Relaxed point defects in AgK3Sn2O6 (P21)

Each is one defect in a periodic cell, named by the atoms that it adds and removes. Nearby atoms may have rearranged, and its site needn't be the most stable one. Unless it was free, the lattice is the bulk crystal's, which may come from another functional.

Sn in place of one O atom (Ag8K24O47Sn17, charge -2), loosely relaxed in r2SCAN:
96
Lattice="0.1055 10.1549 7.0352 -0.1055 10.1549 -7.0352 -11.4667 0 6.7551" pbc="T T T"
O -0.377 11.209 -4.992
O -3.901 12.09 -3.107
K -1.835 14.199 -2.822
K -1.464 11.075 -2.542
Sn -1.636 7.634 -2.34
O -5.864 8.885 -2.253
O -0.132 6.284 -1.881
O -0.162 16.31 -1.912
O -0.14 8.932 -1.827
O -3.094 6.273 -1.686
O -3.052 8.936 -1.637
Sn -4.583 7.619 -1.237
Ag -4.369 14.59 -0.987
O -0.681 2.851 -0.766
O -6.001 13.285 -0.804
K -4.335 11.073 -0.691
O -0.829 12.823 -0.687
K -7.172 5.777 0.407
Sn -8.416 10.689 0.422
K -1.409 5.825 0.627
O -5.054 7.624 0.651
K -1.346 16.061 0.682
O -2.909 1.272 0.944
Sn -6.834 12.815 0.954
Sn -1.279 2.519 1.07
Sn -1.205 12.68 1.212
Ag -0.943 19.383 1.179
Ag -6.991 8.736 1.318
Ag -1.087 9.192 1.446
O -8.498 14.006 1.529
O -2.744 3.831 1.731
O -2.617 11.316 1.727
O -2.703 14.031 1.669
O -5.73 3.718 1.835
O -5.466 11.428 1.937
Sn -9.926 12.529 2.035
Sn -4.186 2.412 2.093
O -5.629 14.092 2.078
K -10.05 5.931 2.386
Sn -4.092 12.769 2.436
K -4.418 5.918 2.58
K -4.133 9.233 2.567
K -4.214 16.249 2.6
O -7.624 6.995 2.746
O -2.031 7.374 2.66
K -10.139 9.07 2.682
K -3.828 19.585 2.678
O -1.772 17.765 2.757
O -9.343 2.66 4.029
O -9.68 12.545 4.021
K -7.229 4.28 4.121
K -7.265 11.045 4.132
K -7.513 14.344 4.076
K -6.929 1.095 4.296
O -3.634 12.751 4.341
K -1.509 14.418 4.307
K -1.657 11.04 4.417
Sn -1.572 7.466 4.549
Sn -7.325 17.764 4.454
Sn -7.348 7.523 4.593
O -0.058 8.783 4.826
O -5.834 8.889 4.858
O -8.823 19.08 4.891
O -5.844 16.401 5.019
O -8.793 8.864 5.101
O -5.824 6.271 5.156
O -2.96 8.848 5.165
Ag -10.542 14.216 5.199
O -8.742 16.427 5.228
O -8.765 6.206 5.522
O -2.991 6.186 5.469
Ag -4.725 14.329 5.497
Sn -10.257 17.751 5.559
Ag -10.181 4.109 5.756
Sn -10.27 7.581 5.765
Sn -4.461 7.648 5.822
O -6.533 12.845 6.03
K -4.533 10.95 6.074
K -10.116 10.996 6.132
O -10.757 17.834 7.437
K -6.938 5.865 7.611
O -10.807 7.738 7.624
O -4.744 7.819 7.727
Sn -6.987 12.646 7.908
O -8.462 11.333 8.373
O -8.467 14 8.37
Ag -6.546 9.17 8.545
O -5.634 11.231 8.601
O -11.345 3.719 8.769
O -11.289 11.331 8.781
O -11.365 13.987 8.862
Sn -9.799 12.709 9.199
K -9.95 5.898 9.378
K -9.657 9.238 9.415
O -7.527 7.46 9.558
K -10.472 11.02 12.38

Sn in place of one O atom (Ag8K24O47Sn17, charge +1, atomic moments summing to 0.7 μB), relaxed in r2SCAN:
96
Lattice="0.1055 10.1549 7.0352 -0.1055 10.1549 -7.0352 -11.4667 0 6.7551" pbc="T T T"
Ag -1.085 9.175 -5.591
K -1.824 14.39 -2.879
O -3.806 12.601 -2.834
K -1.339 11.076 -2.687
Sn -1.504 7.584 -2.422
O -5.765 9.062 -1.982
O -2.885 9.012 -1.817
O -2.869 6.395 -1.485
Sn -4.356 7.734 -1.176
O -6.734 12.869 -1.054
O -0.937 2.547 -0.827
K -4.186 11.103 -0.752
O -1.477 12.838 -0.643
K -1.227 5.84 0.624
O -4.79 7.79 0.711
K -1.356 15.992 0.67
K -6.632 5.909 0.757
Sn -7.089 12.662 0.829
Sn -1.263 2.452 1.083
Ag -6.669 9.173 1.157
O -8.551 11.313 1.252
Sn -1.387 12.689 1.303
O -11.426 11.24 1.434
O -2.835 3.764 1.47
Ag -0.846 9.099 1.49
O -8.568 13.961 1.523
O -2.69 1.092 1.609
O -5.737 11.3 1.617
O -5.627 13.975 1.565
O -2.828 11.326 1.776
O -5.781 3.64 2.112
O 0.029 3.723 2.072
Sn -9.979 12.577 2.101
O -2.74 13.932 2.223
Sn -4.141 2.419 2.313
K -10.064 6.04 2.349
Sn -4.324 12.627 2.338
O -7.583 7.557 2.508
K -9.748 9.275 2.47
K -4.114 16.175 2.508
K -4.075 5.934 2.559
O -1.708 7.409 2.706
K -3.955 9.219 2.696
O -1.825 17.634 2.709
K -3.922 19.373 2.735
O -7.578 17.619 2.777
K -7.105 15.095 3.303
K -7.609 4.176 4.047
K -7.242 10.927 3.969
O -9.832 12.184 4.004
K -7.149 0.953 4.178
K -1.273 11.009 4.3
O -4.616 12.462 4.282
Sn -7.183 7.579 4.423
Sn -1.381 7.565 4.636
O -11.403 8.829 4.659
Sn -7.129 17.881 4.692
Ag -10.951 4.068 4.836
O -5.643 8.852 4.823
O -11.491 6.201 4.881
O -5.693 6.196 4.948
O -11.437 16.385 4.873
K -2.665 14.117 5.034
O -5.633 16.54 5.05
O -8.577 8.895 5.115
O -8.594 6.252 5.165
O -2.811 8.886 5.229
O -8.668 19.075 5.192
Ag -4.803 4.053 5.318
O -2.818 6.239 5.376
Sn -10.081 7.553 5.602
Ag -6.098 13.321 5.563
Ag -11.002 13.633 5.587
Sn -4.324 7.556 5.749
O -8.484 16.478 5.682
Sn -10.168 17.781 5.724
K -10.077 0.906 6.017
Sn -8.624 14.384 6.042
K -10.048 10.699 6.205
K -4.131 10.751 6.382
K -7.05 5.887 7.36
O -10.495 7.777 7.492
O -4.79 7.714 7.633
O -10.715 17.905 7.565
Sn -6.786 12.523 7.949
O -8.459 14.068 8.183
Ag -6.521 9.016 8.429
O -8.39 11.381 8.483
O -11.386 11.3 8.563
O -11.347 13.992 8.576
O -5.475 11.143 8.811
Sn -9.876 12.691 9.003
K -10.091 5.971 9.391
K -9.571 9.256 9.588
O -9.6 12.644 10.931
O -11.328 8.89 11.722

Sn in place of one O atom (Ag8K24O47Sn17, charge -1, atomic moments summing to 0.6 μB), loosely relaxed in r2SCAN:
96
Lattice="0.1055 10.1549 7.0352 -0.1055 10.1549 -7.0352 -11.4667 0 6.7551" pbc="T T T"
Ag -1.087 9.173 -5.766
O -0.292 11.203 -5.205
O -3.851 12.079 -3.143
K -1.904 14.22 -2.813
K -1.377 11.095 -2.651
Sn -1.627 7.644 -2.345
O -5.859 8.9 -2.201
O -0.132 6.288 -1.878
O -0.163 16.304 -1.895
O -0.118 8.932 -1.849
O -3.078 6.286 -1.691
O -3.039 8.949 -1.659
Sn -4.557 7.624 -1.232
O -5.981 13.274 -0.908
Ag -4.367 14.627 -0.938
O -0.697 2.9 -0.805
K -4.259 11.104 -0.733
O -0.845 12.806 -0.709
K -7.187 5.68 0.376
Sn -8.25 10.589 0.541
K -1.424 5.866 0.629
O -4.983 7.58 0.665
K -1.306 16.042 0.688
O -2.914 1.299 0.922
Sn -6.812 12.886 0.853
Sn -1.303 2.558 1.024
Sn -1.233 12.676 1.191
Ag -6.917 8.555 1.309
O -8.496 13.962 1.474
Ag -1.01 9.164 1.553
O -2.713 14.064 1.63
O -2.753 3.861 1.712
O -2.698 11.376 1.71
O -5.737 3.724 1.838
O -5.563 11.504 1.949
Sn -9.947 12.499 1.968
O -5.617 14.168 1.957
Sn -4.189 2.431 2.077
K -10.057 5.889 2.41
Sn -4.119 12.818 2.399
K -4.41 5.921 2.615
K -4.118 9.284 2.561
K -4.213 16.304 2.575
O -7.62 6.958 2.746
O -1.997 7.401 2.694
K -10.087 9.034 2.67
K -3.855 19.607 2.684
O -1.788 17.751 2.751
O -9.699 12.476 3.948
K -7.512 14.342 4.024
O -9.401 2.511 4.071
K -7.273 4.276 4.092
K -7.275 11.054 4.169
K -6.891 1.105 4.297
O -3.692 12.774 4.309
K -1.556 14.445 4.273
K -1.633 11.085 4.412
Sn -7.318 17.78 4.506
Sn -7.337 7.505 4.593
Sn -1.561 7.495 4.591
O -5.82 8.883 4.795
O -0.03 8.788 4.893
O -5.834 16.413 5.031
O -8.77 8.851 5.094
Ag -10.588 14.161 5.106
O -8.787 19.096 5.069
O -5.829 6.275 5.2
O -2.95 8.885 5.179
O -8.742 16.411 5.195
O -8.775 6.189 5.49
O -2.986 6.226 5.5
Ag -4.751 14.349 5.464
Ag -10.228 4.142 5.643
Sn -10.245 17.718 5.602
Sn -10.258 7.579 5.763
Sn -4.461 7.68 5.823
K -10.121 10.974 6.135
K -4.552 10.972 6.064
O -6.598 12.883 6.051
O -10.713 17.803 7.484
K -6.99 5.951 7.639
O -10.733 7.734 7.635
O -4.793 7.876 7.718
Sn -7.009 12.634 7.935
O -8.487 11.299 8.361
O -8.479 13.96 8.48
Ag -6.588 9.194 8.559
O -5.64 11.24 8.607
O -11.342 11.279 8.732
O -11.359 3.702 8.782
O -11.379 13.929 8.888
Sn -9.831 12.635 9.229
K -9.964 5.889 9.391
K -9.652 9.245 9.527
O -7.558 7.506 9.617
K -10.474 10.984 12.656

Sn in place of one K atom (Ag8K23O48Sn17, charge +3), loosely relaxed in r2SCAN:
96
Lattice="0.1055 10.1549 7.0352 -0.1055 10.1549 -7.0352 -11.4667 0 6.7551" pbc="T T T"
Ag -0.853 9.142 -5.473
K -1.911 14.237 -2.81
K -1.558 10.961 -2.674
Sn -1.488 7.549 -2.403
O -5.668 8.845 -2.334
O -2.961 6.284 -1.697
O -2.843 8.927 -1.687
Sn -4.383 7.646 -1.235
O -1.27 12.689 -0.761
O -6.952 13.03 -0.759
O -0.753 2.489 -0.691
K -4.289 11.003 -0.737
K -7.132 6.057 0.506
K -1.349 5.876 0.61
O -4.879 7.801 0.623
K -1.523 16.08 0.721
Sn -7.034 12.756 1.146
Sn -1.277 2.496 1.163
Sn -1.39 12.619 1.175
O -8.688 11.634 1.438
O -2.795 1.183 1.532
O -5.703 3.887 1.519
Ag -6.522 9.164 1.543
Ag -0.85 9.124 1.55
O -2.882 11.296 1.62
O -2.75 3.834 1.662
O -11.517 11.342 1.843
O -5.777 11.299 1.796
O -5.596 13.997 1.834
O 0.011 11.332 1.936
Sn -4.277 2.527 2.067
O -2.677 13.922 2.068
Sn -10.086 12.727 2.327
K -10.172 6.044 2.385
Sn -4.223 12.612 2.39
K -4.3 5.992 2.473
K -9.543 9.269 2.458
O -8.364 14.077 2.535
K -4.154 16.18 2.536
O -7.493 7.476 2.615
K -3.853 19.411 2.64
O -1.7 7.359 2.686
K -3.796 9.15 2.701
O -1.751 17.676 2.713
O -4.323 2.295 4.018
K -7.674 4.223 4.129
K -6.923 1.003 4.316
O -4.316 12.499 4.35
O -9.862 12.779 4.349
Sn -7.079 17.704 4.321
K -1.099 10.937 4.411
K -6.871 11.01 4.417
Sn -7.149 7.58 4.541
O -11.364 8.808 4.517
Sn -1.364 7.455 4.603
Sn -8.424 14.212 4.57
K -2.074 14.123 4.686
O -5.551 8.814 4.849
Ag -5.23 14.347 4.895
O -11.456 16.228 4.946
O -8.599 16.153 4.95
Ag -10.715 4.071 5.03
O -11.478 6.186 4.975
O -5.679 6.174 5.071
O -8.551 8.968 5.089
O -5.733 16.395 5.076
Ag -4.932 4.048 5.199
O -8.488 18.806 5.236
O -8.573 6.305 5.344
O -2.7 8.819 5.267
O -2.798 6.169 5.369
Sn -10.067 7.636 5.609
Sn -10.1 17.636 5.613
Sn -4.257 7.524 5.791
O -7.277 13.28 5.876
Ag -10.984 14.25 5.961
K -9.947 0.795 6.145
K -10.26 10.791 6.156
K -3.996 10.787 6.271
O -10.543 7.976 7.457
O -10.507 17.888 7.482
K -6.906 5.868 7.573
O -4.687 7.737 7.671
Sn -7.091 12.849 7.869
Ag -6.446 9.216 8.222
O -8.556 11.486 8.151
O -5.67 11.414 8.282
O -11.301 13.989 8.285
O -8.464 14.124 8.639
O -11.347 3.867 8.764
Sn -9.918 12.722 9.06
K -10.057 6.208 9.291
O -7.453 7.608 9.479
K -9.473 9.402 9.511
O -9.685 12.509 10.996
O -11.204 8.695 11.563

Sn in place of one K atom (Ag8K23O48Sn17, charge +1), loosely relaxed in r2SCAN:
96
Lattice="0.1055 10.1549 7.0352 -0.1055 10.1549 -7.0352 -11.4667 0 6.7551" pbc="T T T"
Ag -0.923 9.148 -5.471
O -4.138 12.5 -2.901
K -1.96 14.292 -2.755
K -1.532 11.036 -2.613
Sn -1.514 7.57 -2.402
O -5.73 8.818 -2.288
O -0.027 6.21 -1.814
O -2.941 6.275 -1.653
O -2.906 8.933 -1.746
Sn -4.407 7.612 -1.241
O -6.776 12.741 -0.968
K -4.506 10.919 -0.809
O -0.862 2.637 -0.702
O -0.877 12.809 -0.749
K -7.115 5.941 0.557
K -1.344 5.856 0.633
O -4.897 7.784 0.626
K -1.329 16.028 0.682
Sn -7.13 12.699 0.936
Sn -1.318 12.672 1.142
Sn -1.309 2.521 1.178
Ag -6.621 9.16 1.423
O -2.838 11.347 1.441
O -8.614 11.369 1.414
O -2.806 1.192 1.535
Ag -0.874 9.136 1.486
O -8.622 14.033 1.491
O -5.687 13.979 1.648
O -2.82 3.849 1.667
O -11.5 11.297 1.691
O -5.768 11.301 1.695
O -2.778 13.998 1.727
O -5.799 3.832 1.832
Sn -10.006 12.685 2.136
O -0.002 13.946 2.099
Sn -4.272 2.517 2.196
O -0.004 3.787 2.179
Sn -4.254 12.655 2.181
K -10.123 6.011 2.424
K -4.257 16.18 2.408
K -4.305 6.009 2.514
K -9.642 9.231 2.51
O -7.556 7.474 2.592
K -3.858 9.261 2.641
K -3.896 19.426 2.647
O -1.761 7.428 2.699
O -1.78 17.634 2.711
K -7.607 4.165 4.14
O -4.088 12.508 4.149
O -9.486 12.743 4.088
K -7.16 0.858 4.179
K -6.96 11.016 4.233
K -1.846 14.274 4.328
K -1.214 11.031 4.415
Sn -7.903 14.215 4.43
Sn -7.155 17.667 4.437
Sn -7.185 7.568 4.512
Sn -1.402 7.541 4.619
O -11.415 8.854 4.623
O -5.608 8.837 4.78
Ag -5.068 14.28 4.868
O -11.484 16.316 4.905
O -5.7 6.194 5.07
O -8.574 8.945 5.132
O -5.703 16.353 5.099
Ag -10.643 4.067 5.221
O -2.785 8.909 5.231
O -8.599 16.244 5.198
O -8.563 18.932 5.175
O -8.623 6.279 5.273
Ag -4.915 4.018 5.388
O -2.815 6.253 5.427
Ag -10.715 14.226 5.394
Sn -10.1 7.624 5.639
Sn -10.102 17.675 5.646
Sn -4.303 7.594 5.776
K -10.061 10.947 6.134
O -7.163 13.09 6.054
K -10.05 0.719 6.184
K -4.137 10.911 6.243
O -10.574 7.832 7.506
O -10.552 17.876 7.519
K -7.015 5.901 7.562
O -4.773 7.831 7.642
Sn -7.094 12.768 8.004
Ag -6.545 9.192 8.329
O -8.502 11.378 8.442
O -5.634 11.368 8.467
O -11.419 11.283 8.63
O -8.551 14.056 8.65
Sn -9.944 12.66 9.215
K -10.011 6.034 9.336
O -7.483 7.534 9.571
K -9.585 9.271 9.553
O -9.645 12.47 11.14
O -11.288 8.795 11.696

Sn in place of one K atom (Ag8K23O48Sn17, charge +2, atomic moments summing to 0.8 μB), loosely relaxed in r2SCAN:
96
Lattice="0.1055 10.1549 7.0352 -0.1055 10.1549 -7.0352 -11.4667 0 6.7551" pbc="T T T"
Ag -0.85 9.104 -5.5
K -1.915 14.271 -2.841
K -1.446 11 -2.652
Sn -1.483 7.56 -2.4
O -5.678 8.894 -2.324
O -2.846 8.972 -1.747
O -2.922 6.331 -1.613
Sn -4.38 7.693 -1.246
O -0.779 2.509 -0.719
K -4.281 11.052 -0.745
O -1.356 12.771 -0.731
O -6.916 13.076 -0.735
K -7.112 6.057 0.483
K -1.28 5.874 0.632
O -4.881 7.846 0.615
K -1.501 16.058 0.706
Sn -1.271 2.485 1.144
Sn -1.399 12.635 1.21
Sn -7.06 12.793 1.174
O -8.685 11.596 1.316
O -2.812 1.195 1.498
O -5.683 3.898 1.491
Ag -6.552 9.192 1.497
Ag -0.839 9.114 1.581
O -2.893 11.313 1.63
O -2.73 3.845 1.651
O -11.533 11.279 1.745
O -5.795 11.329 1.813
O -5.58 14.024 1.819
O 0.01 11.327 1.922
Sn -4.266 2.544 2.064
O -2.668 13.931 2.129
K -10.147 6.048 2.35
Sn -10.07 12.627 2.304
K -4.284 6.012 2.445
Sn -4.238 12.629 2.408
K -9.555 9.28 2.479
K -4.158 16.196 2.546
O -7.502 7.487 2.602
O -8.382 13.971 2.613
K -3.832 19.431 2.647
O -1.733 7.372 2.694
K -3.828 9.177 2.704
O -1.741 17.648 2.715
O -4.291 2.33 4.015
K -7.662 4.202 4.143
O -9.833 12.396 4.269
Sn -7.089 17.733 4.331
K -6.953 1.016 4.354
K -6.942 11.027 4.38
K -1.125 10.953 4.404
O -4.333 12.486 4.36
Sn -7.145 7.574 4.528
Sn -1.358 7.468 4.61
O -11.357 8.8 4.556
Sn -8.647 14.141 4.71
O -5.56 8.826 4.838
K -2.167 14.141 4.761
O -11.468 6.174 4.947
Ag -5.289 14.348 4.901
O -8.554 16.256 4.929
Ag -10.751 4.063 4.969
O -11.475 16.247 4.958
O -5.679 16.443 5.042
O -5.675 6.186 5.058
O -8.553 8.935 5.109
Ag -4.913 4.062 5.234
O -8.501 18.905 5.185
O -8.557 6.283 5.339
O -2.702 8.836 5.268
O -2.808 6.182 5.366
Sn -10.061 7.596 5.62
Sn -10.067 17.647 5.584
Sn -4.258 7.54 5.787
O -7.236 13.257 5.868
Ag -11.003 14.146 5.912
K -9.997 0.765 6.118
K -10.226 10.709 6.226
K -4.056 10.779 6.272
O -10.545 7.909 7.475
O -10.468 17.905 7.46
K -6.876 5.888 7.576
O -4.677 7.753 7.667
Sn -7.078 12.85 7.851
O -8.543 11.481 8.167
Ag -6.442 9.254 8.293
O -5.671 11.42 8.325
O -11.299 13.986 8.298
O -8.442 14.119 8.656
O -11.326 3.807 8.777
Sn -9.905 12.721 9.056
K -9.97 6.139 9.316
O -7.422 7.628 9.47
K -9.469 9.393 9.529
O -9.692 12.498 10.991
O -11.205 8.715 11.556

Sn in place of one Ag atom (Ag7K24O48Sn17, charge +1), loosely relaxed in r2SCAN:
96
Lattice="0.1055 10.1549 7.0352 -0.1055 10.1549 -7.0352 -11.4667 0 6.7551" pbc="T T T"
Ag -1.027 9.238 -5.492
O -3.953 12.51 -2.859
K -1.863 14.326 -2.906
K -1.516 11.077 -2.563
Sn -1.559 7.58 -2.408
O -5.77 8.85 -2.258
O -0.073 6.209 -1.861
O -0.055 16.212 -1.811
O -3.004 6.244 -1.697
O -2.947 8.914 -1.722
Sn -4.468 7.589 -1.256
O -6.718 12.782 -0.877
O -0.826 2.609 -0.785
K -4.527 10.911 -0.803
O -0.779 13.08 -0.75
K -7.117 5.832 0.486
K -1.382 5.873 0.59
O -4.915 7.75 0.624
K -1.509 16.141 0.678
Sn -7.127 12.683 1.016
Sn -1.321 2.528 1.085
Sn -1.318 12.735 1.132
O -2.817 11.388 1.344
Ag -6.629 9.123 1.407
O -2.778 1.159 1.495
Ag -0.864 9.129 1.484
O -8.619 14.053 1.498
O -2.849 3.824 1.579
O -5.725 11.278 1.705
O -11.508 11.366 1.679
O -8.593 11.42 1.679
O -2.816 14.025 1.683
O -5.777 13.936 1.939
O -5.777 3.753 1.965
O -0.02 3.88 1.973
O 0.023 13.953 2.097
Sn -4.232 12.642 2.24
Sn -10.065 12.783 2.159
Sn -4.224 2.466 2.251
K -10.102 6.002 2.355
K -4.326 5.976 2.493
O -7.605 7.426 2.528
K -9.715 9.223 2.47
K -4.344 16.161 2.544
K -3.853 9.271 2.61
O -1.777 7.41 2.67
O -1.836 17.687 2.713
K -3.935 19.414 2.658
K -7.558 4.138 4.134
O -9.982 13.018 4.144
K -7.471 14.372 4.061
K -7.164 0.897 4.218
K -7.043 11.04 4.24
O -3.867 12.469 4.157
K -1.76 14.301 4.277
Sn -7.229 7.535 4.448
K -1.304 11.003 4.394
Sn -7.225 17.731 4.487
Sn -1.45 7.481 4.595
O -11.461 8.867 4.642
O -5.652 8.808 4.736
O -5.758 6.164 5.038
O -8.619 8.908 5.056
O -5.763 16.354 5.055
O -8.672 6.238 5.221
O -2.814 8.851 5.248
O -8.685 16.401 5.179
O -8.621 19.066 5.178
Ag -4.802 4.028 5.349
Ag -10.579 4.052 5.26
O -2.896 6.189 5.331
Ag -4.768 14.173 5.42
Sn -10.139 7.593 5.599
Sn -10.138 17.737 5.646
Sn -4.361 7.557 5.745
Sn -10.498 14.273 5.732
K -10.054 10.842 6.134
O -6.573 12.863 6.124
K -10.055 0.794 6.201
K -4.277 10.884 6.256
K -7.028 5.877 7.515
O -10.561 7.839 7.475
O -10.688 17.941 7.49
O -4.787 7.745 7.628
Sn -6.996 12.669 8.011
Ag -6.544 9.122 8.377
O -8.492 11.326 8.371
O -11.421 11.306 8.536
O -8.485 13.986 8.595
O -5.61 11.265 8.716
Sn -9.906 12.636 9.162
K -9.994 6.071 9.344
K -9.577 9.269 9.549
O -7.488 7.47 9.599
O -9.596 12.459 11.087
O -11.331 8.726 11.602
